Relaxed structures from a DFT study of these cases:
- Mo(C6H6)2 adsorbed on a full inhibitor layer of (dimethylamino)trimethylsilane (bound by SiMe3(NMe2) + H* → SiC3H9* + C2H7N; 2.7 per nm²) on amorphous Al2O3 with 7.2 OH per nm²
- Mo(C6H6)2 adsorbed on a full inhibitor layer of (dimethylamino)trimethylsilane (bound by SiMe3(NMe2) + H* → SiC3H9* + C2H7N; 2.7 per nm²), less one molecule per cell, on amorphous Al2O3 with 7.2 OH per nm²
- the reaction Mo(C6H6)2 → Mo(C6H6)* + C6H6 at a full inhibitor layer of (dimethylamino)trimethylsilane (bound by SiMe3(NMe2) + H* → SiC3H9* + C2H7N; 2.7 per nm²), less one molecule per cell, on amorphous Al2O3 with 7.2 OH per nm²

They can include metastable forms and reference structures, such as a clean host or a free molecule. Learned potentials proposed many of the starting structures, and made any amorphous part.

A slab (Al36C21H50MoO61Si3), relaxed in r2SCAN+rVV10 with the first 52 atoms held:
172
Lattice="10.3634 0 0 -0.0736 10.699 0 0 0 32.5" pbc="T T F"
H 0.559 4.656 6
H 9.607 0.713 6.199
H 5.632 10.403 6.731
O 0.467 5.129 6.829
O 9.748 10.666 6.761
H 9.216 6.821 7.071
O 5.081 10.394 7.52
H 5.85 3.325 7.611
H 1.074 0.032 7.696
O 8.667 6.339 7.703
O 9.895 2.857 7.856
O 7.309 9.059 7.923
O 7.394 1.112 8.008
O 5.21 2.731 8.013
O 2.407 3.369 8.13
Al 9.449 4.684 8.081
Al 1.776 5.05 8.104
O 2.843 6.349 8.106
Al 8.641 10.293 8.097
O 1.708 0.529 8.281
Al 1.059 2.227 8.485
Al 5.694 1.061 8.626
O 7.882 4.029 8.639
O 9.609 8.793 8.656
Al 8.473 2.212 8.85
Al 5.698 9.097 8.78
Al 8.071 7.672 8.858
O 3.776 9.044 9.201
Al 3.864 3.176 9.336
O 0.419 4.942 9.326
O 9.387 0.712 9.424
Al 3.141 7.388 9.432
O 4.031 1.361 9.509
O 6.329 7.542 9.528
Al 2.936 10.63 9.5
O 5.972 10.427 9.972
Al 6.879 4.149 10.114
O 0.801 2.328 10.245
O 5.134 4.168 10.174
Al 10.305 8.272 10.16
O 1.593 7.613 10.329
O 9.011 7.104 10.36
O 7.605 2.534 10.503
O 2.728 4.054 10.619
Al 0.226 0.58 10.739
O 4.096 6.629 10.674
Al 0.954 4.024 10.781
O 1.936 10.629 10.955
O 7.274 5.504 11.122
Al 5.875 6.843 11.183
O 9.971 9.604 11.252
Al 4.009 4.947 11.604
Al 5.877 10.119 11.64
Al 8.889 5.926 11.699
O 10.066 4.557 11.951
Al 8.001 1.812 12.092
Al 2 7.283 12.086
O 9.722 1.306 12.205
O 6.373 8.454 12.19
O 4.382 10.543 12.504
O 6.871 0.545 12.591
O 2.475 5.65 12.565
O 5.241 5.967 12.612
O 0.295 7.456 12.684
Al 2.547 10.395 12.698
O 4.485 3.601 12.813
Al 10.096 9.153 12.901
O 2.757 8.531 13.083
O 7.59 3.112 13.171
O 2.295 1.443 13.302
O 8.633 5.949 13.502
O 0.89 10.24 13.534
Al 0.37 1.226 13.72
Al 3.498 2.551 13.801
Al 6.006 3.343 13.813
Al 9.712 4.362 13.822
Al 7.08 8.526 13.866
Al 5.363 0.238 14.037
O 8.827 8.633 13.967
Al 2.265 5.399 14.302
Al 5.151 6.151 14.314
O 0.209 2.892 14.352
Al 9.971 7.064 14.447
O 5.049 1.911 14.505
O 0.562 5.53 14.538
O 2.578 3.714 14.812
O 6.509 7.155 14.779
O 6.61 9.988 14.807
H 1.62 3.345 14.857
O 6.04 4.729 14.929
O 3.515 6.546 14.859
O 3.849 10.018 14.91
O 9.419 0.844 14.953
Al 2.864 8.327 14.962
Al 7.652 5.643 15.089
O 1.017 8.036 15.213
O 8.644 4.176 15.324
Al 9.226 2.529 15.746
Al 8.024 10.669 15.706
O 8.87 6.773 15.931
H 3.801 10.232 15.853
H 0.941 8.104 16.175
O 7.594 1.631 16.272
H 8.567 7.605 16.343
O 3.041 8.411 16.719
H 6.958 1.922 16.928
O 8.438 9.519 16.923
H 0.819 5.541 17.027
O 10.14 2.62 17.202
H 6.19 7.71 17.243
H 5.353 10.477 17.504
H 1.203 9.702 17.621
H 0.567 0.631 17.695
H 2.148 4.587 17.711
H 5.136 6.334 17.653
C 1.167 5.021 17.924
H 8.439 5.315 17.928
H 3.796 0.259 18.043
C 5.444 7.342 17.952
Si 3.961 8.478 18.054
C 4.548 10.26 18.219
C 0.537 10.356 18.187
Si 10.271 3.718 18.393
Si 9.189 9.65 18.39
H 9.869 7.26 18.535
H 7.797 3.817 18.612
C 8.611 4.542 18.678
H 1.294 5.766 18.712
H 3.726 2.719 18.775
H 5.924 7.249 18.931
H 8.225 1.082 19.118
C 9.29 7.954 19.15
H 6.046 1.86 19.161
H 0.994 10.511 19.17
H 4.934 10.491 19.214
H 8.3 7.515 19.29
C 8.262 0.063 19.511
C 4.33 3.124 19.58
H 2.897 6.893 19.611
C 3.002 7.98 19.58
H 2.005 8.42 19.626
H 7.165 10.4 19.63
H 8.537 5.016 19.66
C 5.646 2.644 19.794
H 1.414 2.372 19.862
C 0.444 2.865 19.968
H 9.774 8.005 20.129
H 10.081 2.106 20.266
H 2.785 4.474 20.284
C 3.796 4.119 20.436
H 8.711 0.112 20.507
H 3.544 8.275 20.484
H 0.531 3.582 20.79
C 6.43 3.156 20.858
H 7.433 2.779 21.021
H 2.649 10.677 20.959
C 4.58 4.638 21.495
H 5.015 10.065 21.504
Mo 4.494 2.37 21.73
C 5.898 4.159 21.705
C 3.233 0.466 21.782
C 4.572 0.119 22.089
H 4.167 5.393 22.153
H 1.547 1.727 22.305
C 2.566 1.453 22.548
H 6.49 4.543 22.528
C 5.246 0.763 23.156
H 6.275 0.507 23.379
C 3.239 2.097 23.614
C 4.58 1.754 23.918
H 2.733 2.863 24.188
H 5.099 2.256 24.725

A slab (Al36C21H50MoO61Si3), relaxed in r2SCAN+rVV10 with the first 52 atoms held:
172
Lattice="10.3634 0 0 -0.0736 10.699 0 0 0 32.5" pbc="T T F"
H 0.559 4.656 6
H 9.607 0.713 6.199
H 5.632 10.403 6.731
O 0.467 5.129 6.829
O 9.748 10.666 6.761
H 9.216 6.821 7.071
O 5.081 10.394 7.52
H 5.85 3.325 7.611
H 1.074 0.032 7.696
O 8.667 6.339 7.703
O 9.895 2.857 7.856
O 7.309 9.059 7.923
O 7.394 1.112 8.008
O 5.21 2.731 8.013
O 2.407 3.369 8.13
Al 9.449 4.684 8.081
Al 1.776 5.05 8.104
O 2.843 6.349 8.106
Al 8.641 10.293 8.097
O 1.708 0.529 8.281
Al 1.059 2.227 8.485
Al 5.694 1.061 8.626
O 7.882 4.029 8.639
O 9.609 8.793 8.656
Al 8.473 2.212 8.85
Al 5.698 9.097 8.78
Al 8.071 7.672 8.858
O 3.776 9.044 9.201
Al 3.864 3.176 9.336
O 0.419 4.942 9.326
O 9.387 0.712 9.424
Al 3.141 7.388 9.432
O 4.031 1.361 9.509
O 6.329 7.542 9.528
Al 2.936 10.63 9.5
O 5.972 10.427 9.972
Al 6.879 4.149 10.114
O 0.801 2.328 10.245
O 5.134 4.168 10.174
Al 10.305 8.272 10.16
O 1.593 7.613 10.329
O 9.011 7.104 10.36
O 7.605 2.534 10.503
O 2.728 4.054 10.619
Al 0.226 0.58 10.739
O 4.096 6.629 10.674
Al 0.954 4.024 10.781
O 1.936 10.629 10.955
O 7.274 5.504 11.122
Al 5.875 6.843 11.183
O 9.971 9.604 11.252
Al 4.009 4.947 11.604
Al 5.878 10.116 11.637
Al 8.89 5.926 11.7
O 10.069 4.558 11.954
Al 7.999 1.813 12.093
Al 1.998 7.283 12.087
O 9.721 1.308 12.201
O 6.372 8.453 12.188
O 4.383 10.541 12.494
O 6.869 0.544 12.592
O 2.478 5.653 12.572
O 5.238 5.97 12.614
O 0.292 7.453 12.684
Al 2.55 10.398 12.7
O 4.482 3.605 12.812
Al 10.097 9.151 12.902
O 2.754 8.532 13.082
O 7.582 3.112 13.169
O 2.293 1.448 13.297
O 8.634 5.946 13.503
O 0.891 10.242 13.533
Al 0.369 1.227 13.715
Al 3.494 2.556 13.799
Al 6.001 3.347 13.813
Al 9.718 4.363 13.826
Al 7.078 8.526 13.864
Al 5.366 0.245 14.024
O 8.825 8.632 13.966
Al 2.266 5.407 14.31
Al 5.146 6.158 14.316
O 0.212 2.891 14.352
O 5.046 1.914 14.501
O 0.563 5.532 14.549
Al 9.965 7.062 14.452
O 2.58 3.72 14.815
O 6.509 7.154 14.776
O 6.602 9.987 14.804
O 9.409 0.842 14.938
H 1.623 3.35 14.863
O 6.033 4.732 14.932
O 3.511 6.562 14.873
O 3.83 10.039 14.886
Al 2.85 8.343 14.962
Al 7.651 5.638 15.085
O 1.003 8.043 15.207
O 8.641 4.168 15.322
Al 9.228 2.522 15.744
Al 8.023 10.665 15.7
H 3.743 10.3 15.815
O 8.862 6.763 15.934
H 0.916 8.154 16.164
O 7.599 1.621 16.282
H 8.554 7.594 16.345
O 2.994 8.476 16.721
O 8.438 9.498 16.902
H 6.996 1.901 16.974
H 6.115 8.174 17.026
O 10.156 2.591 17.192
H 0.843 5.56 17.199
H 5.084 0.174 17.471
H 1.117 9.691 17.705
H 0.489 0.617 17.823
H 2.123 4.472 17.763
H 5.406 6.719 17.755
H 8.297 5.067 17.915
C 5.545 7.798 17.877
C 1.176 4.946 18.042
Si 3.913 8.687 18.041
H 3.441 0.432 18.096
C 4.276 10.532 18.212
C 0.449 10.329 18.29
Si 10.259 3.636 18.432
Si 9.105 9.6 18.411
H 9.864 7.232 18.534
C 8.592 4.421 18.745
H 6.157 7.95 18.769
H 7.813 3.668 18.894
H 1.367 5.606 18.892
H 8.015 0.984 19.146
C 9.228 7.886 19.136
H 4.772 0.072 19.191
H 4.075 5.002 19.155
H 8.258 7.395 19.228
H 0.897 10.445 19.281
H 4.082 2.534 19.528
H 6.992 10.242 19.536
C 8.005 10.651 19.501
H 8.604 5.036 19.646
C 3.058 8.084 19.591
H 2.015 8.399 19.639
H 3.083 6.994 19.661
C 4.785 4.564 19.847
H 1.449 2.43 19.976
C 0.401 2.739 19.994
C 4.787 3.162 20.059
H 9.671 7.938 20.135
H 10.15 1.851 20.156
H 5.665 6.464 20.419
H 3.568 8.472 20.478
H 8.384 10.685 20.526
C 5.687 5.39 20.562
H 0.261 3.397 20.856
C 5.702 2.589 20.979
H 5.7 1.518 21.151
C 6.599 4.817 21.482
C 6.61 3.415 21.686
H 1.588 5.074 21.741
H 7.287 5.451 22.03
Mo 4.505 4.19 22.079
H 1.849 2.676 22.412
H 7.305 2.975 22.393
C 2.341 4.79 22.467
H 3.075 6.816 22.733
C 2.489 3.433 22.847
C 3.184 5.78 23.031
C 3.485 3.065 23.785
C 4.178 5.411 23.97
H 3.604 2.026 24.068
C 4.33 4.053 24.346
H 4.833 6.165 24.391
H 5.098 3.771 25.056

A slab (Al36C21H50MoO61Si3), relaxed in r2SCAN+rVV10 with the first 52 atoms held:
172
Lattice="10.3634 0 0 -0.0736 10.699 0 0 0 32.5" pbc="T T F"
H 0.559 4.656 6
H 9.607 0.713 6.199
H 5.632 10.403 6.731
O 0.467 5.129 6.829
O 9.748 10.666 6.761
H 9.216 6.821 7.071
O 5.081 10.394 7.52
H 5.85 3.325 7.611
H 1.074 0.032 7.696
O 8.667 6.339 7.703
O 9.895 2.857 7.856
O 7.309 9.059 7.923
O 7.394 1.112 8.008
O 5.21 2.731 8.013
O 2.407 3.369 8.13
Al 9.449 4.684 8.081
Al 1.776 5.05 8.104
O 2.843 6.349 8.106
Al 8.641 10.293 8.097
O 1.708 0.529 8.281
Al 1.059 2.227 8.485
Al 5.694 1.061 8.626
O 7.882 4.029 8.639
O 9.609 8.793 8.656
Al 8.473 2.212 8.85
Al 5.698 9.097 8.78
Al 8.071 7.672 8.858
O 3.776 9.044 9.201
Al 3.864 3.176 9.336
O 0.419 4.942 9.326
O 9.387 0.712 9.424
Al 3.141 7.388 9.432
O 4.031 1.361 9.509
O 6.329 7.542 9.528
Al 2.936 10.63 9.5
O 5.972 10.427 9.972
Al 6.879 4.149 10.114
O 0.801 2.328 10.245
O 5.134 4.168 10.174
Al 10.305 8.272 10.16
O 1.593 7.613 10.329
O 9.011 7.104 10.36
O 7.605 2.534 10.503
O 2.728 4.054 10.619
Al 0.226 0.58 10.739
O 4.096 6.629 10.674
Al 0.954 4.024 10.781
O 1.936 10.629 10.955
O 7.274 5.504 11.122
Al 5.875 6.843 11.183
O 9.971 9.604 11.252
Al 4.009 4.947 11.604
Al 5.878 10.118 11.639
Al 8.889 5.927 11.7
O 10.066 4.557 11.951
Al 8.001 1.813 12.092
Al 1.999 7.282 12.086
O 9.722 1.307 12.204
O 6.371 8.454 12.192
O 4.383 10.543 12.499
O 6.87 0.546 12.591
O 2.475 5.651 12.566
O 5.24 5.968 12.613
O 0.293 7.455 12.683
Al 2.549 10.396 12.699
O 4.484 3.602 12.812
Al 10.096 9.153 12.902
O 2.757 8.531 13.081
O 7.589 3.113 13.17
O 2.295 1.444 13.301
O 8.633 5.948 13.503
O 0.891 10.24 13.533
Al 0.371 1.226 13.719
Al 3.498 2.553 13.801
Al 6.005 3.346 13.811
Al 9.712 4.362 13.822
Al 7.079 8.526 13.868
Al 5.364 0.241 14.032
O 8.826 8.633 13.968
O 0.209 2.892 14.35
Al 2.265 5.401 14.304
Al 5.15 6.153 14.316
Al 9.97 7.063 14.448
O 5.051 1.913 14.504
O 0.562 5.53 14.541
O 2.58 3.717 14.815
O 6.508 7.155 14.782
O 6.608 9.989 14.806
H 1.625 3.347 14.863
O 6.039 4.729 14.93
O 3.514 6.55 14.861
O 3.842 10.026 14.899
O 9.421 0.843 14.952
Al 2.861 8.331 14.96
Al 7.653 5.642 15.089
O 1.014 8.036 15.21
O 8.644 4.174 15.325
Al 9.233 2.529 15.746
Al 8.025 10.668 15.703
H 3.78 10.256 15.838
O 8.869 6.771 15.932
H 0.937 8.114 16.171
O 7.602 1.629 16.277
H 8.565 7.603 16.342
O 3.031 8.428 16.715
H 6.959 1.924 16.924
O 8.437 9.509 16.913
H 0.83 5.547 17.064
O 10.156 2.619 17.197
H 6.198 7.906 17.239
H 5.204 10.638 17.503
H 1.168 9.709 17.639
H 2.159 4.584 17.736
H 5.239 6.486 17.724
H 0.536 0.637 17.752
H 8.435 5.275 17.935
H 3.615 0.324 18.015
C 1.177 5.013 17.955
C 5.485 7.524 17.973
Si 3.932 8.562 18.058
C 0.503 10.351 18.223
C 4.406 10.38 18.212
Si 10.284 3.701 18.403
Si 9.158 9.634 18.396
H 9.873 7.256 18.537
H 7.812 3.782 18.648
C 8.621 4.515 18.695
H 3.739 2.793 18.836
H 1.303 5.747 18.754
H 5.981 7.507 18.949
H 8.182 1.059 19.124
C 9.268 7.934 19.145
H 6.055 1.924 19.208
H 0.96 10.478 19.209
H 4.767 10.65 19.207
H 8.286 7.474 19.264
C 8.193 0.031 19.498
H 2.977 6.906 19.601
C 2.991 7.998 19.571
H 1.96 8.351 19.594
H 7.088 10.375 19.558
C 4.339 3.178 19.654
H 8.553 5.002 19.671
H 1.438 2.36 19.87
C 5.654 2.694 19.858
C 0.455 2.828 19.969
H 9.733 7.987 20.134
H 10.105 2.046 20.242
H 2.786 4.5 20.395
H 8.592 0.058 20.516
C 3.8 4.147 20.535
H 3.485 8.337 20.486
H 0.512 3.532 20.805
H 2.692 0.027 20.947
C 6.436 3.179 20.936
H 7.438 2.797 21.094
H 4.984 10.063 21.445
C 4.582 4.64 21.608
C 3.218 0.478 21.78
Mo 4.499 2.365 21.783
C 5.901 4.16 21.806
C 4.557 0.105 22.059
H 4.165 5.373 22.289
H 1.552 1.737 22.37
C 2.572 1.445 22.59
H 6.49 4.524 22.64
C 5.251 0.702 23.14
H 6.277 0.423 23.344
C 3.265 2.041 23.671
C 4.605 1.673 23.946
H 2.773 2.787 24.284
H 5.138 2.135 24.768

A slab (Al36C21H50MoO61Si3), relaxed in r2SCAN+rVV10 with the first 52 atoms held:
172
Lattice="10.3634 0 0 -0.0736 10.699 0 0 0 32.5" pbc="T T F"
H 0.559 4.656 6
H 9.607 0.713 6.199
H 5.632 10.403 6.731
O 0.467 5.129 6.829
O 9.748 10.666 6.761
H 9.216 6.821 7.071
O 5.081 10.394 7.52
H 5.85 3.325 7.611
H 1.074 0.032 7.696
O 8.667 6.339 7.703
O 9.895 2.857 7.856
O 7.309 9.059 7.923
O 7.394 1.112 8.008
O 5.21 2.731 8.013
O 2.407 3.369 8.13
Al 9.449 4.684 8.081
Al 1.776 5.05 8.104
O 2.843 6.349 8.106
Al 8.641 10.293 8.097
O 1.708 0.529 8.281
Al 1.059 2.227 8.485
Al 5.694 1.061 8.626
O 7.882 4.029 8.639
O 9.609 8.793 8.656
Al 8.473 2.212 8.85
Al 5.698 9.097 8.78
Al 8.071 7.672 8.858
O 3.776 9.044 9.201
Al 3.864 3.176 9.336
O 0.419 4.942 9.326
O 9.387 0.712 9.424
Al 3.141 7.388 9.432
O 4.031 1.361 9.509
O 6.329 7.542 9.528
Al 2.936 10.63 9.5
O 5.972 10.427 9.972
Al 6.879 4.149 10.114
O 0.801 2.328 10.245
O 5.134 4.168 10.174
Al 10.305 8.272 10.16
O 1.593 7.613 10.329
O 9.011 7.104 10.36
O 7.605 2.534 10.503
O 2.728 4.054 10.619
Al 0.226 0.58 10.739
O 4.096 6.629 10.674
Al 0.954 4.024 10.781
O 1.936 10.629 10.955
O 7.274 5.504 11.122
Al 5.875 6.843 11.183
O 9.971 9.604 11.252
Al 4.009 4.947 11.604
Al 5.885 10.123 11.644
Al 8.89 5.923 11.701
O 10.066 4.551 11.956
Al 8.014 1.814 12.089
Al 1.997 7.282 12.086
O 9.735 1.311 12.21
O 6.373 8.448 12.186
O 4.384 10.533 12.509
O 6.887 0.55 12.58
O 2.472 5.649 12.562
O 5.239 5.97 12.613
O 0.29 7.454 12.685
Al 2.544 10.391 12.696
O 4.495 3.599 12.798
Al 10.091 9.152 12.902
O 2.754 8.529 13.084
O 7.617 3.121 13.169
O 2.296 1.439 13.3
O 8.627 5.942 13.506
O 0.89 10.235 13.533
Al 0.376 1.224 13.731
Al 3.502 2.552 13.781
Al 6.019 3.329 13.794
Al 9.702 4.344 13.831
Al 7.071 8.505 13.863
O 8.82 8.626 13.968
Al 5.335 0.224 14.055
Al 2.257 5.396 14.298
Al 5.146 6.138 14.315
O 0.215 2.888 14.385
Al 9.967 7.057 14.448
O 5.049 1.908 14.478
O 0.555 5.526 14.535
H 1.616 3.339 14.838
O 2.579 3.712 14.79
O 6.499 7.145 14.8
O 6.593 9.968 14.78
O 6.045 4.714 14.913
O 3.508 6.544 14.854
O 3.828 10.014 14.926
O 9.438 0.834 14.963
Al 2.86 8.325 14.963
Al 7.654 5.632 15.089
O 1.013 8.037 15.216
O 8.646 4.171 15.347
Al 8.006 10.674 15.655
Al 9.206 2.515 15.783
O 8.866 6.767 15.94
H 3.793 10.234 15.871
O 7.551 1.622 16.195
H 0.922 8.122 16.175
H 8.554 7.607 16.324
O 3.063 8.407 16.727
H 6.81 1.909 16.789
H 5.073 3.228 16.829
H 3.326 1.416 16.866
O 8.412 9.523 16.882
H 0.726 5.533 17.065
H 5.475 6.206 17.082
O 10.04 2.559 17.292
H 2.08 4.425 17.373
H 5.197 9.954 17.477
C 4.867 2.691 17.749
H 3.988 5.437 17.657
H 6.361 8.609 17.729
H 0.594 0.519 17.831
C 3.88 1.662 17.768
C 1.214 4.917 17.825
H 1.106 9.54 17.806
C 4.703 6.234 17.855
Si 3.954 7.937 17.998
C 5.459 9.072 18.126
C 0.444 10.243 18.319
H 8.271 4.928 18.352
Si 9.043 9.683 18.391
Si 0.037 3.618 18.475
Mo 5.78 0.864 18.598
H 1.581 5.566 18.624
H 7.884 1.177 18.747
H 9.52 7.276 18.656
H 5.199 5.993 18.801
C 5.544 3.061 18.948
H 6.281 3.85 18.918
H 2.947 0.126 18.97
C 3.632 0.96 18.976
C 8.849 4.428 19.135
C 8.962 8.02 19.232
H 5.613 9.34 19.185
H 7.942 7.644 19.347
H 0.824 10.355 19.338
C 8.144 0.275 19.359
H 1.893 7.743 19.368
H 8.214 3.671 19.602
C 2.935 7.999 19.569
H 1.79 2.318 19.683
C 0.836 2.779 19.938
H 9.09 5.174 19.896
H 7.193 10.579 19.909
H 2.953 8.979 20.049
H 8.758 0.726 20.146
C 5.297 2.353 20.148
C 4.343 1.291 20.167
H 9.419 8.062 20.226
H 3.319 7.275 20.292
H 0.192 2.01 20.373
H 1.028 3.523 20.717
H 5.883 2.568 21.035
H 4.202 0.701 21.065
H 5.607 7.35 21.7
H 7.594 8.817 21.664
C 5.576 8.315 22.194
C 6.694 9.14 22.174
H 7.6 0.327 22.779
C 6.657 10.381 22.803
H 3.548 8.085 22.866
C 4.421 8.726 22.852
C 5.578 0.09 23.464
C 4.387 9.96 23.49
H 5.548 1.055 23.956
H 3.488 10.281 24.002

A slab (Al36C15H44MoO61Si3), relaxed in r2SCAN+rVV10 with the first 52 atoms held:
160
Lattice="10.3634 0 0 -0.0736 10.699 0 0 0 32.5" pbc="T T F"
H 0.559 4.656 6
H 9.607 0.713 6.199
H 5.632 10.403 6.731
O 0.467 5.129 6.829
O 9.748 10.666 6.761
H 9.216 6.821 7.071
O 5.081 10.394 7.52
H 5.85 3.325 7.611
H 1.074 0.032 7.696
O 8.667 6.339 7.703
O 9.895 2.857 7.856
O 7.309 9.059 7.923
O 7.394 1.112 8.008
O 5.21 2.731 8.013
O 2.407 3.369 8.13
Al 9.449 4.684 8.081
Al 1.776 5.05 8.104
O 2.843 6.349 8.106
Al 8.641 10.293 8.097
O 1.708 0.529 8.281
Al 1.059 2.227 8.485
Al 5.694 1.061 8.626
O 7.882 4.029 8.639
O 9.609 8.793 8.656
Al 8.473 2.212 8.85
Al 5.698 9.097 8.78
Al 8.071 7.672 8.858
O 3.776 9.044 9.201
Al 3.864 3.176 9.336
O 0.419 4.942 9.326
O 9.387 0.712 9.424
Al 3.141 7.388 9.432
O 4.031 1.361 9.509
O 6.329 7.542 9.528
Al 2.936 10.63 9.5
O 5.972 10.427 9.972
Al 6.879 4.149 10.114
O 0.801 2.328 10.245
O 5.134 4.168 10.174
Al 10.305 8.272 10.16
O 1.593 7.613 10.329
O 9.011 7.104 10.36
O 7.605 2.534 10.503
O 2.728 4.054 10.619
Al 0.226 0.58 10.739
O 4.096 6.629 10.674
Al 0.954 4.024 10.781
O 1.936 10.629 10.955
O 7.274 5.504 11.122
Al 5.875 6.843 11.183
O 9.971 9.604 11.252
Al 4.009 4.947 11.604
Al 5.886 10.122 11.643
Al 8.89 5.924 11.702
O 10.066 4.552 11.957
Al 8.013 1.814 12.088
Al 1.995 7.281 12.086
O 9.734 1.312 12.209
O 6.372 8.446 12.187
O 4.384 10.529 12.508
O 6.885 0.55 12.581
O 2.471 5.649 12.562
O 5.238 5.971 12.614
O 0.287 7.452 12.684
Al 2.544 10.391 12.696
O 4.495 3.6 12.797
Al 10.089 9.151 12.903
O 2.752 8.527 13.085
O 7.615 3.12 13.169
O 2.294 1.439 13.297
O 8.625 5.942 13.507
O 0.889 10.235 13.533
Al 0.376 1.224 13.73
Al 3.5 2.553 13.78
Al 6.017 3.328 13.795
Al 9.702 4.344 13.832
Al 7.069 8.502 13.863
O 8.818 8.627 13.97
Al 5.335 0.224 14.052
Al 2.256 5.396 14.298
Al 5.143 6.138 14.316
O 0.215 2.887 14.386
Al 9.964 7.056 14.45
O 5.046 1.907 14.477
O 0.554 5.526 14.537
H 1.615 3.339 14.838
O 2.578 3.712 14.789
O 6.496 7.144 14.804
O 6.589 9.966 14.78
O 6.042 4.712 14.913
O 3.505 6.545 14.856
O 3.823 10.017 14.923
O 9.441 0.831 14.963
Al 2.853 8.326 14.96
Al 7.651 5.629 15.09
O 1.007 8.039 15.215
O 8.646 4.17 15.346
Al 8.006 10.672 15.65
Al 9.203 2.513 15.784
O 8.862 6.765 15.941
H 3.782 10.238 15.867
O 7.547 1.622 16.185
H 0.913 8.135 16.173
H 8.548 7.603 16.327
O 3.049 8.417 16.726
H 6.826 1.881 16.808
H 5.035 3.128 16.766
O 8.397 9.522 16.884
H 3.237 1.373 16.963
H 0.789 5.515 17.081
H 5.52 6.278 17.092
O 10.03 2.554 17.296
H 2.101 4.362 17.412
H 5.107 10.014 17.538
H 4.024 5.465 17.583
C 4.824 2.669 17.726
C 3.813 1.672 17.834
C 1.242 4.882 17.848
C 4.72 6.264 17.837
H 6.338 8.707 17.792
H 0.557 0.518 17.894
H 1.067 9.537 17.874
Si 3.938 7.949 17.998
C 5.408 9.126 18.171
H 8.274 4.97 18.287
Si 8.996 9.672 18.407
C 0.396 10.24 18.375
Si 0.014 3.62 18.477
Mo 5.704 0.873 18.683
H 1.616 5.515 18.656
H 9.526 7.283 18.705
H 7.772 1.153 18.794
H 6.296 3.859 18.779
H 5.184 5.996 18.791
C 5.538 3.098 18.88
C 3.567 1.066 19.093
C 8.822 4.462 19.085
H 2.851 0.261 19.162
C 8.907 8.009 19.239
H 5.51 9.373 19.244
H 7.894 7.601 19.284
C 8.074 0.246 19.388
H 1.926 7.61 19.427
H 0.75 10.345 19.405
H 8.168 3.712 19.534
C 2.934 8.001 19.577
H 1.7 2.316 19.772
H 9.051 5.202 19.855
C 0.742 2.789 19.981
H 2.839 9.014 19.972
H 7.159 10.514 19.963
C 5.289 2.495 20.134
H 8.706 0.712 20.15
C 4.311 1.463 20.243
H 3.414 7.391 20.346
H 9.286 8.067 20.264
H 0.072 2.035 20.4
H 0.911 3.542 20.757
H 5.884 2.772 20.997
H 4.153 0.957 21.188
